Relaxed structures from a DFT study of gaseous SiH2(PMe3); name: dihydrido(trimethylphosphine)silicon

They can include metastable forms and fragments. An ion may have rearranged or come apart. Learned potentials proposed many of the starting structures.

The neutral form of SiH2(PMe3) (3 C, 11 H, 1 P and 1 Si atoms, singlet), relaxed in ωB97X-D3(BJ):
16
pbc="F F F"
Si -1.848 -1.617 0.359
H -2.764 -0.461 -0.038
H -1.564 -2.067 -1.073
C 1.475 -1 0.136
P -0.134 -0.165 0.1
C -0.078 0.846 -1.406
C -0.059 1.041 1.45
H 2.305 -0.283 0.046
H 1.522 -1.719 -0.695
H 1.568 -1.557 1.08
H 0.799 1.512 -1.418
H -0.049 0.177 -2.279
H -0.999 1.443 -1.464
H 0.02 0.504 2.406
H 0.798 1.723 1.337
H -0.992 1.624 1.459

The cation of SiH2(PMe3) (3 C, 11 H, 1 P and 1 Si atoms, charge +1, doublet), relaxed in ωB97X-D3(BJ):
16
pbc="F F F"
Si -1.555 -1.332 -1.084
H -1.159 -2.731 -0.798
H -1.501 -0.937 -2.511
C -0.548 1.714 -0.235
P -0.096 -0.008 0.011
C 1.587 -0.25 -0.581
C -0.145 -0.385 1.768
H -0.526 1.955 -1.308
H 0.166 2.361 0.296
H -1.561 1.894 0.154
H 1.889 -1.296 -0.428
H 2.269 0.412 -0.025
H 1.643 -0.011 -1.653
H 0.126 -1.438 1.931
H -1.158 -0.209 2.16
H 0.569 0.26 2.302

The anion of SiH2(PMe3) (3 C, 11 H, 1 P and 1 Si atoms, charge -1, doublet), relaxed in ωB97X-D3(BJ):
16
pbc="F F F"
Si 0.498 2.127 2.852
H 1.012 2.323 4.295
H 0.893 0.629 2.815
C -0.362 -1.439 -2.003
P -0.567 0.253 -1.29
C -1.396 -0.173 0.288
C 1.137 0.542 -0.682
H 0.109 -2.132 -1.285
H 0.262 -1.389 -2.91
H -1.346 -1.843 -2.292
H -1.386 0.71 0.948
H -2.441 -0.465 0.097
H -0.876 -0.989 0.817
H 1.516 -0.314 -0.1
H 1.137 1.422 -0.018
H 1.811 0.737 -1.532

The neutral form of SiH(PMe3) (3 C, 10 H, 1 P and 1 Si atoms, doublet), relaxed in ωB97X-D3(BJ):
15
pbc="F F F"
Si 0.115 -2.294 -1.33
H -0.355 -1.399 -2.484
C 1.132 0.95 -0.727
P 0.039 -0.379 -0.142
C -1.59 0.421 -0.049
C 0.517 -0.615 1.592
H 0.859 1.201 -1.762
H 2.17 0.589 -0.724
H 1.05 1.847 -0.094
H -1.924 0.661 -1.068
H -2.311 -0.282 0.393
H -1.554 1.34 0.555
H 1.539 -1.019 1.63
H -0.159 -1.349 2.053
H 0.473 0.329 2.157

The cation of SiH(PMe3) (3 C, 10 H, 1 P and 1 Si atoms, charge +1, singlet), relaxed in ωB97X-D3(BJ):
15
pbc="F F F"
Si 0.103 -2.239 -1.356
H -0.34 -1.338 -2.494
C 1.159 0.935 -0.758
P 0.043 -0.302 -0.068
C -1.627 0.38 -0.067
C 0.525 -0.598 1.64
H 0.848 1.191 -1.781
H 2.19 0.551 -0.777
H 1.13 1.84 -0.131
H -1.926 0.637 -1.093
H -2.337 -0.351 0.347
H -1.648 1.286 0.558
H 1.55 -0.996 1.672
H -0.153 -1.335 2.094
H 0.482 0.338 2.215

The anion of SiH(PMe3) (3 C, 10 H, 1 P and 1 Si atoms, charge -1, singlet), relaxed in ωB97X-D3(BJ):
15
pbc="F F F"
Si 0.14 -2.364 -1.252
H -0.321 -1.543 -2.483
C 1.091 0.965 -0.72
P 0.04 -0.47 -0.198
C -1.563 0.448 -0.039
C 0.52 -0.61 1.565
H 0.853 1.187 -1.772
H 2.143 0.65 -0.673
H 0.934 1.871 -0.106
H -1.94 0.639 -1.055
H -2.283 -0.212 0.467
H -1.47 1.404 0.508
H 1.554 -0.979 1.621
H -0.139 -1.344 2.052
H 0.443 0.359 2.085
